Relaxed structures: I4/mmm Ca4Sb2O(001) on Pnnm CaCl2(010)

6 cells of Ca4Sb2O(001) on 5 of CaCl2(010), with [2-10] along [10-2]; the film is strained by −1.0% and −1.2% in the plane and +0.8% along its normal. The learned potential PET-MAD placed the film on the substrate, for up to three pairs of terminations. DFT then relaxed up to 6 Å on each side of the interface, with the rest of the substrate held and the rest of the film rigid, and the same atoms of each slab alone.

The interface (102 Ca, 60 Cl, 18 O and 36 Sb atoms), relaxed in r2SCAN+rVV10:
216
Lattice="-8.2848 6.2035 0 -4.1424 -12.407 0 0 0 56" pbc="T T F"
Cl -8.28 -8.216 6.824
Cl -4.138 -8.216 6.824
Cl -8.28 -2.012 6.824
Cl -4.138 -2.012 6.824
Cl -8.28 4.191 6.824
Ca -6.211 -9.26 8.11
Ca -10.353 -3.056 8.11
Ca -6.211 -3.056 8.11
Ca -2.068 -3.056 8.11
Ca -6.211 3.147 8.11
Cl -4.138 -10.863 9.066
Cl -8.281 -4.66 9.066
Cl -4.138 -4.66 9.066
Cl -8.281 1.544 9.066
Cl -4.138 1.544 9.066
Cl -10.354 -7.701 10.313
Cl -6.212 -7.701 10.313
Cl -10.354 -1.497 10.313
Cl -6.212 -1.497 10.313
Cl -2.07 -1.497 10.313
Ca -8.285 -6.203 11.304
Ca -4.142 -6.203 11.304
Ca -8.285 0 11.304
Ca -4.142 0 11.304
Ca 0 0 11.304
Cl -10.356 -4.78 12.377
Cl -6.214 -4.78 12.377
Cl -2.071 -4.78 12.377
Cl -6.214 1.423 12.377
Cl -2.071 1.423 12.377
Cl -8.285 -7.882 13.451
Cl -4.142 -7.882 13.451
Cl -8.285 -1.679 13.451
Cl -4.142 -1.679 13.451
Cl -8.285 4.525 13.451
Ca -6.214 -9.305 14.532
Ca -10.356 -3.102 14.532
Ca -6.214 -3.102 14.532
Ca -2.071 -3.102 14.532
Ca -6.214 3.102 14.532
Cl -4.142 -10.728 15.612
Cl -8.285 -4.525 15.612
Cl -4.142 -4.525 15.612
Cl -8.285 1.679 15.612
Cl -4.142 1.679 15.612
Cl -10.356 -7.627 16.687
Cl -6.214 -7.627 16.687
Cl -10.356 -1.423 16.687
Cl -6.214 -1.423 16.687
Cl -2.071 -1.423 16.687
Ca -8.285 -6.204 17.767
Ca -4.142 -6.204 17.767
Ca -8.285 0 17.767
Ca -4.142 0 17.767
Ca 0 0 17.767
Cl -10.356 -4.78 18.848
Cl -6.214 -4.78 18.848
Cl -2.071 -4.78 18.848
Cl -6.214 1.423 18.848
Cl -2.071 1.423 18.848
Cl -8.285 -7.882 19.922
Cl -4.142 -7.882 19.922
Cl -8.285 -1.679 19.922
Cl -4.142 -1.679 19.922
Cl -8.285 4.525 19.922
Ca -6.191 -9.402 21.048
Ca -2.125 -3.154 21.032
Ca -10.277 -3.082 21.025
Ca -6.25 -3.076 21.002
Ca -6.247 3.122 20.962
Cl -4.013 -10.997 21.472
Cl -4.247 1.476 21.627
Cl -8.233 -4.711 22
Cl -8.311 1.66 22.057
Cl -4.253 -4.517 22.164
Cl -10.309 -7.536 23.118
Cl -10.018 -1.666 23.243
Cl -5.881 -1.271 23.204
Cl -2.384 -1.542 23.445
Ca -0.205 -0.014 23.612
Cl -6.066 -10.235 23.915
Ca -4.061 0.622 24.117
Ca -8.133 -0.101 24.262
Ca -8.69 -5.83 24.572
Cl -6.109 -6.844 24.655
Ca -4.761 -4.506 24.845
Cl -6.232 1.965 24.842
Cl -2.054 -4.889 25.071
Cl -11.111 -4.751 25.13
Cl -7.38 -3.52 25.091
Ca -5.835 -7.597 27.312
Ca -5.934 2.806 27.431
Ca -12.044 -5.371 27.649
Ca -7.988 -3.322 27.696
Ca -10.041 0.8 27.697
Ca -3.764 -1.325 27.808
Sb -8.921 -6.508 27.883
Sb -6.93 -0.286 27.902
Sb -2.812 1.758 27.859
Sb -4.835 -4.399 27.993
Sb -11.071 -2.275 28.027
Sb -8.962 3.924 27.952
Ca -4.844 -9.541 30.243
Ca -7.937 -8.545 30.218
Ca -6.913 -5.468 30.237
O -12.077 -5.417 30.189
O -7.946 -3.371 30.211
O -3.808 -1.294 30.169
O -10.011 0.791 30.249
Ca -4.853 0.795 30.24
Ca -7.931 1.827 30.239
Ca -6.89 4.905 30.224
Ca -3.821 -6.477 30.272
Ca -10.022 -4.382 30.261
Ca -2.745 -3.362 30.291
Ca -5.895 -2.334 30.27
Ca -8.997 -1.283 30.27
Ca -1.709 -0.243 30.254
O -5.87 2.842 30.32
O -5.885 -7.507 30.416
Sb -8.98 -6.461 32.526
Sb -4.838 -4.393 32.526
Sb -11.052 -2.325 32.526
Sb -6.909 -0.257 32.526
Sb -2.767 1.81 32.526
Sb -8.98 3.878 32.526
Ca -5.874 -7.496 32.963
Ca -12.087 -5.428 32.963
Ca -7.945 -3.36 32.963
Ca -3.803 -1.292 32.963
Ca -10.016 0.776 32.963
Ca -5.874 2.843 32.963
Ca -8.981 -6.461 35.712
Ca -4.839 -4.393 35.712
Ca -11.053 -2.325 35.712
Ca -6.91 -0.257 35.712
Ca -2.768 1.811 35.712
Ca -8.981 3.878 35.712
Sb -5.875 -7.495 36.148
Sb -12.088 -5.427 36.148
Sb -7.946 -3.359 36.148
Sb -3.803 -1.291 36.148
Sb -10.017 0.776 36.148
Sb -5.875 2.844 36.148
Ca -4.838 -9.562 38.431
Ca -7.947 -8.529 38.431
O -8.981 -6.46 38.43
Ca -3.804 -6.461 38.431
Ca -6.909 -5.427 38.431
Ca -10.018 -4.393 38.431
O -4.839 -4.393 38.43
Ca -2.767 -3.359 38.431
O -11.052 -2.325 38.43
Ca -5.875 -2.325 38.431
Ca -8.98 -1.291 38.431
O -6.91 -0.257 38.43
Ca -1.733 -0.257 38.431
Ca -4.838 0.777 38.431
Ca -7.947 1.81 38.431
O -2.767 1.811 38.43
O -8.981 3.879 38.43
Ca -6.909 4.912 38.431
Sb -5.874 -7.495 40.713
Sb -12.087 -5.427 40.713
Sb -7.945 -3.359 40.713
Sb -3.803 -1.291 40.713
Sb -10.016 0.777 40.713
Sb -5.874 2.844 40.713
Ca -8.981 -6.462 41.15
Ca -4.838 -4.394 41.15
Ca -11.052 -2.326 41.15
Ca -6.909 -0.258 41.15
Ca -2.767 1.81 41.15
Ca -8.981 3.877 41.15
Ca -5.875 -7.495 43.899
Ca -12.088 -5.427 43.899
Ca -7.946 -3.359 43.899
Ca -3.803 -1.291 43.899
Ca -10.017 0.777 43.899
Ca -5.875 2.845 43.899
Sb -8.981 -6.461 44.336
Sb -4.839 -4.393 44.336
Sb -11.053 -2.325 44.336
Sb -6.91 -0.257 44.336
Sb -2.768 1.81 44.336
Sb -8.981 3.878 44.336
Ca -4.838 -9.563 46.617
Ca -7.946 -8.532 46.618
Ca -3.804 -6.464 46.618
Ca -6.909 -5.428 46.617
Ca -10.018 -4.396 46.618
Ca -2.767 -3.36 46.617
Ca -5.875 -2.328 46.618
Ca -8.98 -1.292 46.617
Ca -1.733 -0.26 46.618
Ca -4.838 0.776 46.617
Ca -7.946 1.807 46.618
Ca -6.909 4.911 46.617
O -5.873 -7.496 46.673
O -12.087 -5.428 46.673
O -7.945 -3.36 46.673
O -3.802 -1.293 46.673
O -10.016 0.775 46.673
O -5.873 2.843 46.673
Sb -8.981 -6.462 48.923
Sb -4.839 -4.394 48.923
Sb -11.053 -2.326 48.923
Sb -6.91 -0.258 48.923
Sb -2.768 1.809 48.923
Sb -8.981 3.877 48.923
Ca -5.873 -7.497 49.167
Ca -12.087 -5.429 49.167
Ca -7.944 -3.361 49.167
Ca -3.802 -1.294 49.167
Ca -10.016 0.774 49.167
Ca -5.873 2.842 49.167

The strained slab of I4/mmm Ca4Sb2O(001) alone (72 Ca, 18 O and 36 Sb atoms), relaxed in r2SCAN+rVV10:
126
Lattice="-8.2848 6.2035 0 -4.1424 -12.407 0 0 0 34.56" pbc="T T F"
Ca -5.871 -7.494 6.534
Ca -12.087 -5.425 6.535
Ca -7.941 -3.357 6.533
Ca -3.801 -1.291 6.533
Ca -10.014 0.777 6.534
Ca -5.871 2.846 6.533
Sb -8.978 -6.458 6.783
Sb -4.837 -4.391 6.783
Sb -11.05 -2.324 6.785
Sb -6.907 -0.254 6.782
Sb -2.765 1.813 6.784
Sb -8.979 3.881 6.782
O -5.872 -7.493 9.028
O -12.084 -5.426 9.028
O -7.942 -3.358 9.026
O -3.8 -1.289 9.026
O -10.013 0.779 9.024
O -5.871 2.846 9.021
Ca -4.836 -9.561 9.093
Ca -7.943 -8.527 9.09
Ca -3.801 -6.459 9.09
Ca -6.907 -5.426 9.091
Ca -10.013 -4.392 9.092
Ca -2.765 -3.357 9.091
Ca -5.871 -2.323 9.09
Ca -8.977 -1.289 9.091
Ca -1.729 -0.256 9.091
Ca -4.835 0.779 9.091
Ca -7.942 1.812 9.088
Ca -6.907 4.914 9.091
Sb -8.979 -6.457 11.386
Sb -4.836 -4.389 11.386
Sb -11.05 -2.321 11.386
Sb -6.908 -0.253 11.386
Sb -2.765 1.815 11.386
Sb -8.979 3.883 11.386
Ca -5.872 -7.491 11.823
Ca -12.086 -5.424 11.823
Ca -7.943 -3.356 11.823
Ca -3.801 -1.288 11.823
Ca -10.014 0.78 11.823
Ca -5.872 2.848 11.823
Ca -8.98 -6.456 14.572
Ca -4.837 -4.389 14.572
Ca -11.051 -2.321 14.572
Ca -6.908 -0.253 14.572
Ca -2.766 1.815 14.572
Ca -8.98 3.883 14.572
Sb -5.873 -7.491 15.008
Sb -12.086 -5.423 15.008
Sb -7.944 -3.355 15.008
Sb -3.801 -1.287 15.008
Sb -10.015 0.781 15.008
Sb -5.873 2.849 15.008
Ca -4.836 -9.558 17.291
Ca -7.945 -8.525 17.291
O -8.979 -6.456 17.29
Ca -3.802 -6.457 17.291
Ca -6.907 -5.422 17.291
Ca -10.016 -4.389 17.291
O -4.837 -4.388 17.29
Ca -2.765 -3.355 17.291
O -11.05 -2.321 17.29
Ca -5.873 -2.321 17.291
Ca -8.979 -1.287 17.291
O -6.908 -0.253 17.29
Ca -1.731 -0.253 17.291
Ca -4.836 0.781 17.291
Ca -7.945 1.815 17.291
O -2.766 1.815 17.29
O -8.979 3.883 17.29
Ca -6.907 4.917 17.291
Sb -5.872 -7.491 19.573
Sb -12.085 -5.423 19.573
Sb -7.943 -3.355 19.573
Sb -3.801 -1.287 19.573
Sb -10.014 0.781 19.573
Sb -5.872 2.849 19.573
Ca -8.979 -6.458 20.01
Ca -4.836 -4.39 20.01
Ca -11.05 -2.322 20.01
Ca -6.908 -0.254 20.01
Ca -2.765 1.814 20.01
Ca -8.979 3.882 20.01
Ca -5.873 -7.49 22.759
Ca -12.086 -5.422 22.759
Ca -7.944 -3.355 22.759
Ca -3.801 -1.287 22.759
Ca -10.015 0.781 22.759
Ca -5.873 2.849 22.759
Sb -8.979 -6.457 23.196
Sb -4.837 -4.389 23.196
Sb -11.051 -2.321 23.196
Sb -6.908 -0.253 23.196
Sb -2.766 1.815 23.196
Sb -8.979 3.883 23.196
Ca -4.836 -9.559 25.477
Ca -7.945 -8.528 25.478
O -5.872 -7.492 25.533
Ca -3.802 -6.46 25.478
O -12.085 -5.424 25.533
Ca -6.907 -5.423 25.477
Ca -10.016 -4.392 25.478
O -7.943 -3.356 25.533
Ca -2.765 -3.356 25.477
Ca -5.873 -2.324 25.478
Ca -8.978 -1.288 25.477
O -3.8 -1.288 25.533
Ca -1.731 -0.256 25.478
O -10.014 0.78 25.533
Ca -4.836 0.78 25.477
Ca -7.945 1.812 25.478
O -5.872 2.847 25.533
Ca -6.907 4.916 25.477
Sb -8.979 -6.458 27.783
Sb -4.837 -4.39 27.783
Sb -11.051 -2.322 27.783
Sb -6.908 -0.254 27.783
Sb -2.766 1.814 27.783
Sb -8.979 3.882 27.783
Ca -5.872 -7.493 28.027
Ca -12.085 -5.425 28.027
Ca -7.943 -3.357 28.027
Ca -3.8 -1.289 28.027
Ca -10.014 0.778 28.027
Ca -5.872 2.846 28.027
